Relaxed crystal structures

CuI (F-43m), relaxed in HSE06:
{"group": "F-43m", "cell": {"a": 6.095}, "sites": [["Cu", "4a", 0, 0, 0], ["I", "4c", 0.25, 0.25, 0.25]]}

CsCu2I3 (Cmcm), relaxed in HSE06:
{"group": "Cmcm", "cell": {"a": 11.164, "b": 14.157, "c": 5.794}, "sites": [["Cs", "4c", 0, 0.6941, 0.25], ["Cu", "8e", 0.1579, 0, 0], ["I", "4c", 0, 0.1058, 0.25], ["I", "8g", 0.2804, 0.8806, 0.25]]}

Cu2Hg2AsI3 (P-4m2), relaxed in HSE06:
{"group": "P-4m2", "cell": {"a": 4.534, "c": 12.339}, "sites": [["As", "1a", 0, 0, 0], ["Hg", "2g", 0, 0.5, 0.0942], ["I", "2f", 0.5, 0.5, 0.2695], ["Cu", "2g", 0, 0.5, 0.6162], ["I", "1d", 0, 0, 0.5]]}

CuAlAsI (Pmm2), relaxed in HSE06:
{"group": "Pmm2", "cell": {"a": 4.04, "b": 4.324, "c": 6.05}, "sites": [["Al", "1a", 0, 0, 0], ["As", "1c", 0.5, 0, 0.2108], ["Cu", "1d", 0.5, 0.5, 0.3532], ["I", "1b", 0, 0.5, 0.7091]]}

YCuAsI (P-3m1), relaxed in HSE06:
{"group": "P-3m1", "cell": {"a": 4.159, "c": 14.683}, "sites": [["Y", "2c", 0, 0, 0.2094], ["Cu", "2d", "1/3", "2/3", 0.9377], ["As", "2d", "1/3", "2/3", 0.1095], ["I", "2d", "1/3", "2/3", 0.6511]]}

CuI (P-3m1), relaxed in HSE06:
{"group": "P-3m1", "cell": {"a": 4.231, "c": 7.848}, "sites": [["Cu", "2d", "1/3", "2/3", 0.9022], ["I", "2d", "1/3", "2/3", 0.2378]]}

CuAlSbI (Pmm2), relaxed in HSE06:
{"group": "Pmm2", "cell": {"a": 4.348, "b": 4.542, "c": 6.035}, "sites": [["Al", "1a", 0, 0, 0], ["Sb", "1c", 0.5, 0, 0.2328], ["Cu", "1d", 0.5, 0.5, 0.4109], ["I", "1b", 0, 0.5, 0.7167]]}

CuAlSbCl (Pmm2), relaxed in HSE06:
{"group": "Pmm2", "cell": {"a": 4.352, "b": 4.465, "c": 5.315}, "sites": [["Al", "1a", 0, 0, 0], ["Sb", "1c", 0.5, 0, 0.2606], ["Cu", "1d", 0.5, 0.5, 0.4603], ["Cl", "1b", 0, 0.5, 0.7763]]}

CuAlAsI (R3m), relaxed in HSE06:
{"group": "R3m", "cell": {"a": 4.099, "c": 20.883}, "sites": [["As", "3a", 0, 0, 0], ["Cu", "3a", 0, 0, 0.1126], ["I", "3a", 0, 0, 0.5044], ["Al", "3a", 0, 0, 0.636]]}

CuAlSbI (R3m), relaxed in HSE06:
{"group": "R3m", "cell": {"a": 4.341, "c": 21.398}, "sites": [["Sb", "3a", 0, 0, 0], ["Cu", "3a", 0, 0, 0.1185], ["I", "3a", 0, 0, 0.5009], ["Al", "3a", 0, 0, 0.6291]]}
